Relaxed structures: I-42d CuAlTe2(110) on P3221 SiO2(10-11)

2 cells of CuAlTe2(110) on 3 of SiO2(10-11), with [1-1-1] along [2-1-1-3]; the film is strained by −0.3% and −1.4% in the plane and +0.7% along its normal. The learned potential PET-MAD placed the film on the substrate, for up to three pairs of terminations. DFT then relaxed up to 6 Å on each side of the interface, with the rest of the substrate held and the rest of the film rigid, and the same atoms of each slab alone.

The interface (18 Al, 18 Cu, 108 O, 54 Si and 36 Te atoms), relaxed in r2SCAN+rVV10:
234
Lattice="2.437 6.8404 0 -12.185 6.8404 0 0 0 51.2" pbc="T T F"
O -8.968 6.982 6.598
O -4.094 6.982 6.598
O 0.78 6.982 6.598
O -6.568 5.485 6.745
O -1.694 5.485 6.745
O -9.005 12.325 6.745
Si -7.606 6.693 7.208
Si -2.732 6.693 7.208
Si 2.142 6.693 7.208
O -3.172 3.316 7.33
O -10.483 10.157 7.33
O -5.609 10.157 7.33
Si -6.869 4.304 7.788
Si -1.995 4.304 7.788
Si -9.306 11.144 7.788
O -11.675 7.887 7.943
O -6.801 7.887 7.943
O -1.927 7.887 7.943
Si -4.204 2.579 8.336
Si 0.67 2.579 8.336
Si -6.641 9.419 8.336
O -5.615 3.442 8.352
O -0.741 3.442 8.352
O -8.052 10.282 8.352
O -7.765 5.482 8.787
O -2.891 5.482 8.787
O -10.202 12.323 8.787
O -3.419 2.608 9.785
O -10.73 9.449 9.785
O -5.856 9.449 9.785
Si -8.576 5.924 10.177
Si -3.702 5.924 10.177
Si 1.172 5.924 10.177
O -8.772 7.538 10.156
O -3.898 7.538 10.156
O 0.976 7.538 10.156
O -5.158 5.261 10.378
O -0.284 5.261 10.378
O -7.595 12.101 10.378
Si -2.355 1.904 10.795
Si -9.666 8.745 10.795
Si -4.792 8.745 10.795
O -1.33 3.045 11.374
O -7.618 5.372 11.353
O -2.744 5.372 11.353
O -8.641 9.886 11.374
O -3.767 9.886 11.374
O -10.055 12.213 11.353
Si -6.179 4.657 11.501
Si -1.305 4.657 11.501
Si -8.616 11.497 11.501
O -10.51 8.105 12.011
O -5.636 8.105 12.011
O -0.762 8.105 12.011
O -5.636 5.041 12.969
O -0.762 5.041 12.969
O -8.073 11.881 12.969
Si -11.053 8.488 13.479
Si -6.179 8.488 13.479
Si -1.305 8.488 13.479
O -3.767 3.26 13.606
O 1.107 3.26 13.606
O -6.204 10.1 13.606
O -0.345 1.033 13.674
O -7.656 7.874 13.674
O -2.782 7.874 13.674
Si -4.701 4.455 14.151
Si 0.173 4.455 14.151
Si -7.138 11.295 14.151
O -10.093 7.877 14.627
O -5.219 7.877 14.627
O -0.345 7.877 14.627
O -8.641 5.65 14.696
O -3.767 5.65 14.696
O 1.107 5.65 14.696
Si -8.616 7.262 14.822
Si -3.742 7.262 14.822
Si 1.132 7.262 14.822
O -5.636 3.869 15.332
O -0.762 3.869 15.332
O -8.073 10.709 15.332
O -0.762 0.805 16.291
O -8.073 7.645 16.291
O -3.199 7.645 16.291
Si -6.179 4.253 16.8
Si -1.305 4.253 16.8
Si -8.616 11.093 16.8
O -6.204 5.864 16.927
O -1.33 5.864 16.927
O -8.641 12.705 16.927
O -2.782 3.638 16.995
O -10.093 10.478 16.995
O -5.219 10.478 16.995
Si -12.012 7.059 17.472
Si -7.138 7.059 17.472
Si -2.264 7.059 17.472
O -5.219 3.641 17.949
O -0.345 3.641 17.949
O -7.656 10.481 17.949
O -11.078 8.255 18.017
O -6.204 8.255 18.017
O -1.33 8.255 18.017
Si -3.742 3.026 18.144
Si -11.053 9.866 18.144
Si -6.179 9.866 18.144
O -8.073 6.474 18.654
O -3.199 6.474 18.654
O 1.675 6.474 18.654
O -3.199 3.41 19.612
O -10.51 10.25 19.612
O -5.636 10.25 19.612
O -1.088 1.782 20.039
Si -3.762 6.8 20.133
Si 1.203 7.009 20.083
Si -8.562 6.801 20.181
O -0.33 6.587 20.258
O -3.981 8.386 20.298
O -5.133 6.013 20.435
O -10.008 6.126 20.421
O -8.73 8.402 20.392
Si -2.018 2.957 20.646
Si -9.659 9.651 20.829
Si -4.847 9.607 20.872
O -1.113 4.225 21.049
O -2.699 6.338 21.233
O 2.104 6.305 21.221
O -7.536 6.244 21.311
Si -1.197 5.809 21.369
O -8.696 10.822 21.362
O -6.3 3.894 21.452
Si -8.66 12.431 21.487
Si -6.127 5.49 21.602
O -2.623 2.295 21.993
O -10.751 9.27 21.961
O -5.8 9.102 22.11
O -0.625 6.189 22.814
O -8.314 12.75 23.02
O -5.566 5.711 23.115
O -3.205 4.494 23.197
Si -3.095 2.894 23.407
Si -10.982 9.583 23.527
O -6.297 11.172 23.623
O -2.145 9.227 23.689
Si -5.95 9.605 23.656
O -3.524 7.07 23.835
O 0.619 4.19 23.891
Si -4.161 5.584 23.947
O 0.254 1.558 24.064
Si -9.673 5.539 24.146
Si -0.148 5.584 24.231
O -9.501 9.478 24.189
O -8.718 6.856 24.26
Si -3.258 8.479 24.535
O -7.038 8.782 24.536
O -4.577 9.397 24.479
O -2.143 2.409 24.626
Si -8.556 8.346 24.817
O 0.896 6.648 24.885
Si -0.995 1.321 25.09
O -1.421 5.376 25.171
O -4.152 5.189 25.516
O -7.899 12.027 25.564
Al -2.653 5.474 26.406
Te -2.487 8.089 26.917
Te -7.184 4.761 26.969
Cu 0.026 1.913 27.093
Al -9.658 5.537 27.109
Te -9.602 8.175 27.16
Te -0.18 4.347 27.558
Cu -4.586 9.209 27.701
Te -3.59 4.728 29.003
Te -1.377 1.22 29.119
Cu -3.75 2.221 29.193
Al -6.072 5.451 29.176
Te -6.165 8.09 29.25
Al 1.276 5.455 29.296
Cu -8.527 9.003 29.305
Te -8.433 11.529 29.276
Cu -2.526 5.469 31.226
Al -0.09 2.109 31.292
Te -2.434 8.049 31.265
Te -9.791 8.076 31.307
Te -7.308 4.712 31.387
Te -0.077 4.722 31.434
Cu -9.713 5.53 31.38
Al -4.899 8.947 31.354
Te -3.689 4.707 33.427
Te -8.563 11.548 33.427
Te -1.225 1.223 33.508
Al -3.697 2.092 33.469
Cu -6.12 5.508 33.477
Cu 1.192 5.508 33.477
Te -6.099 8.063 33.508
Al -8.571 8.933 33.469
Cu -0.027 2.088 35.605
Te -7.317 4.643 35.574
Te -0.006 4.643 35.574
Al -9.789 5.513 35.613
Al -2.478 5.513 35.613
Cu -4.901 8.928 35.605
Te -9.782 8.127 35.656
Te -2.471 8.127 35.656
Te -1.252 1.287 37.712
Te -6.126 8.127 37.712
Cu -3.682 2.088 37.761
Te -3.662 4.643 37.793
Al -6.134 5.513 37.753
Al 1.177 5.513 37.753
Cu -8.556 8.928 37.761
Te -8.536 11.483 37.793
Al -0.015 2.051 39.881
Te -7.367 4.67 39.938
Te -0.056 4.67 39.938
Cu -9.8 5.506 39.925
Cu -2.489 5.506 39.925
Te -9.718 8.07 39.859
Te -2.407 8.07 39.859
Al -4.889 8.891 39.881
Te -1.224 1.168 42.017
Al -3.653 2.158 42.03
Te -3.808 4.757 42
Te -6.098 8.008 42.017
Al -8.527 8.998 42.03
Te -8.682 11.597 42
Cu -6.465 5.416 42.257
Cu 0.846 5.416 42.257
Al -9.162 5.677 43.441
Al -1.851 5.677 43.441
Cu 0.393 2.385 43.505
Cu -4.481 9.225 43.505
Te -9.601 8.115 44.22
Te -2.29 8.115 44.22
Te -7.188 4.626 44.576
Te 0.123 4.626 44.576

The strained slab of I-42d CuAlTe2(110) alone (18 Al, 18 Cu and 36 Te atoms), relaxed in r2SCAN+rVV10:
72
Lattice="2.437 6.8404 0 -12.185 6.8404 0 0 0 32" pbc="T T F"
Te -9.775 8.205 7.037
Te -2.463 8.206 7.037
Te -7.264 4.759 7.389
Te 0.047 4.759 7.389
Cu 0.362 2.33 8.075
Cu -4.511 9.17 8.075
Al -9.399 6.016 8.204
Al -2.087 6.016 8.203
Cu -8.746 8.6 9.343
Cu -1.436 8.601 9.342
Te -1.31 1.236 9.586
Te -3.63 4.463 9.612
Al -6.049 5.454 9.578
Al 1.261 5.454 9.578
Te -6.183 8.076 9.586
Te -8.504 11.303 9.613
Al -0.065 2.074 11.731
Cu -2.464 5.443 11.684
Te -9.778 8.016 11.665
Te -2.467 8.016 11.665
Al -4.939 8.914 11.731
Cu -7.338 12.283 11.684
Te -7.327 4.688 11.761
Te -0.016 4.688 11.761
Te -3.691 4.671 13.817
Te -8.565 11.511 13.817
Te -1.227 1.186 13.898
Cu -6.121 5.471 13.867
Cu 1.19 5.471 13.867
Te -6.101 8.026 13.898
Al -8.572 8.896 13.859
Al -1.261 8.896 13.859
Cu -0.028 2.051 15.995
Te -7.319 4.607 15.964
Te -0.008 4.607 15.964
Al -2.48 5.476 16.003
Te -9.784 8.09 16.046
Te -2.473 8.09 16.046
Cu -4.902 8.891 15.995
Al -7.354 12.316 16.003
Te -1.254 1.25 18.102
Al -6.136 5.476 18.143
Al 1.175 5.476 18.143
Te -6.128 8.091 18.102
Te -3.664 4.606 18.183
Cu -8.558 8.891 18.151
Cu -1.247 8.891 18.151
Te -8.538 11.446 18.183
Te -9.72 8.033 20.249
Te -2.409 8.033 20.249
Al -0.017 2.014 20.271
Te -7.368 4.634 20.327
Te -0.057 4.634 20.327
Cu -2.491 5.469 20.315
Al -4.891 8.855 20.271
Cu -7.365 12.309 20.315
Te -1.226 1.131 22.407
Al -3.655 2.121 22.419
Te -3.809 4.72 22.39
Te -6.1 7.972 22.407
Al -8.529 8.961 22.419
Te -8.683 11.561 22.39
Cu -6.467 5.379 22.647
Cu 0.844 5.379 22.647
Al -9.164 5.64 23.831
Al -1.853 5.64 23.831
Cu 0.391 2.348 23.895
Cu -4.483 9.188 23.895
Te -9.603 8.079 24.61
Te -2.292 8.079 24.61
Te -7.19 4.589 24.965
Te 0.121 4.589 24.965

The interface (18 Al, 18 Cu, 108 O, 54 Si and 36 Te atoms), relaxed in r2SCAN+rVV10:
234
Lattice="2.437 6.8404 0 -12.185 6.8404 0 0 0 53.76" pbc="T T F"
O -0.618 2.595 7.092
O -7.929 9.435 7.092
O -3.055 9.435 7.092
Si -1.241 3.105 8.385
Si -8.552 9.945 8.385
Si -3.678 9.945 8.385
O -6.097 4.836 8.584
O -1.223 4.836 8.584
O -8.534 11.677 8.584
O -2.802 2.795 8.772
O -10.113 9.635 8.772
O -5.239 9.635 8.772
Si -6.719 5.871 9.547
Si -1.845 5.871 9.547
Si -9.156 12.712 9.547
O -11.034 7.322 9.643
O -6.16 7.322 9.643
O -1.286 7.322 9.643
Si -3.779 2.146 9.834
O -0.416 2.668 9.78
Si -11.091 8.986 9.834
Si -6.216 8.986 9.834
O -7.727 9.509 9.78
O -2.853 9.509 9.78
O -8.015 5.514 10.389
O -3.141 5.514 10.389
O 1.733 5.514 10.389
O -3.243 2.411 11.341
O -10.554 9.251 11.341
O -5.68 9.251 11.341
Si -8.625 5.906 11.863
Si -3.751 5.906 11.863
Si 1.123 5.906 11.863
O -5.261 5.304 11.958
O -0.387 5.304 11.958
O -8.641 7.499 11.966
O -3.767 7.499 11.966
O 1.107 7.499 11.966
O -7.698 12.145 11.958
Si -2.279 1.862 12.492
Si -9.59 8.702 12.492
Si -4.716 8.702 12.492
O -1.33 3.045 13.038
O -7.673 5.252 12.979
O -2.799 5.252 12.979
O -8.641 9.886 13.038
O -3.767 9.886 13.038
O -10.11 12.092 12.979
Si -6.179 4.657 13.164
Si -1.305 4.657 13.164
Si -8.616 11.497 13.164
O -10.51 8.105 13.674
O -5.636 8.105 13.674
O -0.762 8.105 13.674
O -5.636 5.041 14.633
O -0.762 5.041 14.633
O -8.073 11.881 14.633
Si -11.053 8.488 15.143
Si -6.179 8.488 15.143
Si -1.305 8.488 15.143
O -0.345 1.033 15.338
O -3.767 3.26 15.269
O 1.107 3.26 15.269
O -7.656 7.874 15.338
O -2.782 7.874 15.338
O -6.204 10.1 15.269
Si -4.701 4.455 15.814
Si 0.173 4.455 15.814
Si -7.138 11.295 15.814
O -10.093 7.877 16.291
O -5.219 7.877 16.291
O -0.345 7.877 16.291
O -8.641 5.65 16.359
O -3.767 5.65 16.359
O 1.107 5.65 16.359
Si -8.616 7.262 16.486
Si -3.742 7.262 16.486
Si 1.132 7.262 16.486
O -5.636 3.869 16.996
O -0.762 3.869 16.996
O -8.073 10.709 16.996
O -0.762 0.805 17.954
O -8.073 7.645 17.954
O -3.199 7.645 17.954
Si -6.179 4.253 18.464
Si -1.305 4.253 18.464
Si -8.616 11.093 18.464
O -6.204 5.864 18.591
O -1.33 5.864 18.591
O -8.641 12.705 18.591
O -2.782 3.638 18.659
O -10.093 10.478 18.659
O -5.219 10.478 18.659
Si -12.012 7.059 19.136
Si -7.138 7.059 19.136
Si -2.264 7.059 19.136
O -5.219 3.641 19.612
O -0.345 3.641 19.612
O -7.656 10.481 19.612
O -11.078 8.255 19.681
O -6.204 8.255 19.681
O -1.33 8.255 19.681
Si -3.742 3.026 19.807
Si -11.053 9.866 19.807
Si -6.179 9.866 19.807
O -8.073 6.474 20.317
O -3.199 6.474 20.317
O 1.675 6.474 20.317
O -3.199 3.41 21.276
O -10.51 10.25 21.276
O -5.636 10.25 21.276
O -10.134 6.058 21.741
Si -8.732 6.816 21.732
Si -3.685 6.904 21.796
Si 1.161 6.882 21.804
O -3.659 8.52 21.821
O -1.28 1.657 21.869
O -5.238 6.435 22.024
O -0.286 6.257 22.114
O -8.835 8.371 22.084
Si -2.239 2.832 22.442
Si -4.599 9.691 22.388
Si -9.703 9.675 22.544
O -6.099 4.098 22.779
O -2.744 6.281 22.938
O 2.179 6.299 22.93
O -1.329 4.034 23.005
O -7.788 6.171 23.037
O -8.663 10.817 22.984
Si -8.586 12.415 23.019
Si -6.087 5.651 23.138
Si -1.288 5.635 23.24
O -3.169 2.18 23.578
O -5.455 9.142 23.629
O -10.697 9.323 23.755
O -10.145 6.023 24.301
O -5.83 6.004 24.645
Si -8.583 5.927 24.671
O -0.787 5.918 24.749
O -3.937 4.312 24.91
Si -3.788 2.719 24.98
O -5.639 11.317 25.047
Si -5.904 9.713 25.082
O -2.769 8.855 25.208
O -7.483 9.518 25.24
Si -10.923 9.792 25.31
O 1.393 4.565 25.418
O -8.191 7.08 25.641
O -0.223 2.626 25.802
Si -4.818 5.357 25.88
Si 0.383 5.759 25.885
O 1.284 7.092 25.883
O -3.776 6.612 25.954
O -2.807 2.296 26.171
O -5.098 8.966 26.241
O -9.823 9.052 26.201
Si -3.688 8.151 26.346
Si -8.282 8.576 26.29
Si -1.341 1.729 26.536
O -7.621 8.616 27.714
Cu -5.874 4.769 27.772
O -3.14 8.133 27.85
O -1.306 1.736 28.123
Te -0.563 5.478 28.269
Te -8.074 5.286 28.899
Al -7.991 7.833 29.222
Al -0.084 7.987 29.191
Te -2.515 9.425 29.218
Te -10.439 8.806 29.322
Cu 1.435 4.491 29.556
Te -4.088 5.41 31.089
Al -4.037 8.096 31.211
Te -6.543 8.825 31.232
Cu -6.468 11.391 31.182
Te -8.99 12.147 31.233
Te -1.685 1.884 31.527
Al -11.382 7.916 31.487
Cu -1.913 4.366 31.733
Al -5.26 4.629 33.377
Te -7.778 5.39 33.355
Te -0.415 5.41 33.44
Cu -7.634 7.942 33.38
Al -10.116 11.34 33.446
Te -2.903 8.825 33.47
Cu -0.539 7.947 33.559
Te -10.075 8.737 33.58
Te -1.632 1.926 35.548
Te -6.506 8.767 35.548
Al -1.625 4.541 35.589
Te -4.096 5.411 35.629
Cu -11.387 7.966 35.597
Cu -4.076 7.966 35.597
Al -6.499 11.381 35.589
Te -8.97 12.251 35.629
Cu -5.295 4.546 37.725
Al -7.717 7.961 37.734
Al -0.406 7.961 37.734
Te -10.189 8.831 37.694
Te -2.878 8.831 37.694
Cu -10.169 11.386 37.725
Te -7.725 5.347 37.776
Te -0.414 5.347 37.776
Te -4.069 5.346 39.832
Te -8.943 12.187 39.832
Te -1.659 1.991 39.913
Cu -1.639 4.546 39.882
Al -11.373 7.961 39.874
Al -4.062 7.961 39.874
Te -6.533 8.831 39.913
Cu -6.513 11.386 39.882
Al -5.306 4.583 42.001
Te -7.788 5.404 41.98
Te -0.477 5.404 41.98
Cu -7.707 7.968 42.046
Cu -0.395 7.968 42.046
Al -10.18 11.423 42.001
Te -10.14 8.804 42.058
Te -2.829 8.804 42.058
Te -1.514 1.877 44.12
Te -4.097 5.466 44.137
Te -6.388 8.717 44.12
Te -8.971 12.306 44.137
Al -1.668 4.476 44.15
Al -6.542 11.316 44.15
Cu -11.041 8.058 44.377
Cu -3.73 8.058 44.377
Cu -5.714 4.249 45.626
Al -8.344 7.797 45.562
Al -1.033 7.797 45.562
Cu -10.588 11.089 45.626
Te -7.905 5.358 46.34
Te -0.594 5.359 46.34
Te -10.318 8.848 46.696
Te -3.007 8.848 46.696

The slab of P3221 SiO2(10-11) alone (108 O and 54 Si atoms), relaxed in r2SCAN+rVV10:
162
Lattice="2.437 6.8404 0 -12.185 6.8404 0 0 0 34.56" pbc="T T F"
O -0.618 2.595 6.834
O -7.929 9.435 6.834
O -3.055 9.435 6.834
Si -1.241 3.105 8.128
Si -8.552 9.945 8.128
Si -3.678 9.945 8.128
O -6.097 4.836 8.327
O -1.223 4.836 8.327
O -8.534 11.677 8.327
O -2.802 2.795 8.515
O -10.113 9.635 8.515
O -5.239 9.635 8.515
Si -6.719 5.871 9.29
Si -1.845 5.871 9.29
Si -9.156 12.712 9.29
O -11.034 7.322 9.385
O -6.16 7.322 9.385
O -1.286 7.322 9.385
O -0.416 2.668 9.523
O -7.727 9.509 9.523
O -2.853 9.509 9.523
Si -3.779 2.146 9.577
Si -11.091 8.986 9.577
Si -6.216 8.986 9.577
O -8.015 5.514 10.132
O -3.141 5.514 10.132
O 1.733 5.514 10.132
O -3.243 2.411 11.084
O -10.554 9.251 11.084
O -5.68 9.251 11.084
Si -8.625 5.906 11.606
Si -3.751 5.906 11.606
Si 1.123 5.906 11.606
O -5.261 5.304 11.701
O -0.387 5.304 11.701
O -8.641 7.499 11.709
O -3.767 7.499 11.709
O 1.107 7.499 11.709
O -7.698 12.145 11.701
Si -2.279 1.862 12.235
Si -9.59 8.702 12.235
Si -4.716 8.702 12.235
O -7.673 5.252 12.722
O -2.799 5.252 12.722
O -10.11 12.092 12.722
O -1.33 3.045 12.78
O -8.641 9.886 12.78
O -3.767 9.886 12.78
Si -6.179 4.657 12.907
Si -1.305 4.657 12.907
Si -8.616 11.497 12.907
O -10.51 8.105 13.417
O -5.636 8.105 13.417
O -0.762 8.105 13.417
O -5.636 5.041 14.375
O -0.762 5.041 14.375
O -8.073 11.881 14.375
Si -11.053 8.488 14.886
Si -6.179 8.488 14.886
Si -1.305 8.488 14.886
O -3.767 3.26 15.012
O 1.107 3.26 15.012
O -6.204 10.1 15.012
O -0.345 1.033 15.081
O -7.656 7.874 15.081
O -2.782 7.874 15.081
Si -4.701 4.455 15.557
Si 0.173 4.455 15.557
Si -7.138 11.295 15.557
O -10.093 7.877 16.034
O -5.219 7.877 16.034
O -0.345 7.877 16.034
O -8.641 5.65 16.102
O -3.767 5.65 16.102
O 1.107 5.65 16.102
Si -8.616 7.262 16.229
Si -3.742 7.262 16.229
Si 1.132 7.262 16.229
O -5.636 3.869 16.739
O -0.762 3.869 16.739
O -8.073 10.709 16.739
O -0.762 0.805 17.697
O -8.073 7.645 17.697
O -3.199 7.645 17.697
Si -6.179 4.253 18.207
Si -1.305 4.253 18.207
Si -8.616 11.093 18.207
O -6.204 5.864 18.334
O -1.33 5.864 18.334
O -8.641 12.705 18.334
O -2.782 3.638 18.402
O -10.093 10.478 18.402
O -5.219 10.478 18.402
Si -12.012 7.059 18.879
Si -7.138 7.059 18.879
Si -2.264 7.059 18.879
O -5.219 3.641 19.355
O -0.345 3.641 19.355
O -11.078 8.255 19.424
O -6.204 8.255 19.424
O -1.33 8.255 19.424
O -7.656 10.481 19.355
Si -3.742 3.026 19.55
Si -11.053 9.866 19.55
Si -6.179 9.866 19.55
O -8.073 6.474 20.06
O -3.199 6.474 20.06
O 1.675 6.474 20.06
O -3.199 3.41 21.019
O -10.51 10.25 21.019
O -5.636 10.25 21.019
O -10.206 6.337 21.527
Si -8.723 6.93 21.451
Si -3.78 6.867 21.504
Si 1.083 6.883 21.509
O -1.396 1.634 21.646
O -3.769 8.469 21.591
O -5.325 6.34 21.661
O -0.424 6.311 21.678
O -8.631 8.499 21.666
Si -4.7 9.639 22.186
Si -2.304 2.836 22.26
Si -9.59 9.707 22.251
O -6.21 4.052 22.647
O -8.558 10.917 22.57
O -1.291 4.041 22.665
O -2.889 6.166 22.693
O 2.004 6.165 22.673
Si -8.639 12.499 22.724
Si -6.217 5.631 22.787
Si -1.346 5.623 22.802
O -7.829 6.205 22.773
O -5.67 9.085 23.333
O -3.244 2.452 23.463
O -10.43 9.214 23.469
O -10.277 6.087 24.072
O -5.61 6.058 24.238
O -0.363 1.625 24.305
O -0.731 6.015 24.281
O -2.936 8.609 24.343
Si -8.736 5.93 24.483
O -5.809 11.279 24.695
Si -6.167 9.681 24.782
Si -3.979 2.512 25.012
O 1.065 4.141 25.04
Si -11.21 9.262 25.022
O -7.709 9.44 24.988
O -3.849 4.233 25.124
Si 0.558 5.585 25.116
Si -4.383 5.674 25.164
O -8.081 6.952 25.435
Si -1.164 1.498 25.729
O -2.715 1.844 25.794
Si -3.68 8.477 25.804
O -10.005 8.586 25.843
O -5.184 9.015 25.873
O 1.243 6.665 26.009
O -3.791 6.807 26.058
Si -8.422 8.466 26.188
O -0.118 2.43 26.482
O -2.522 9.287 26.533
O -7.821 8.612 27.574
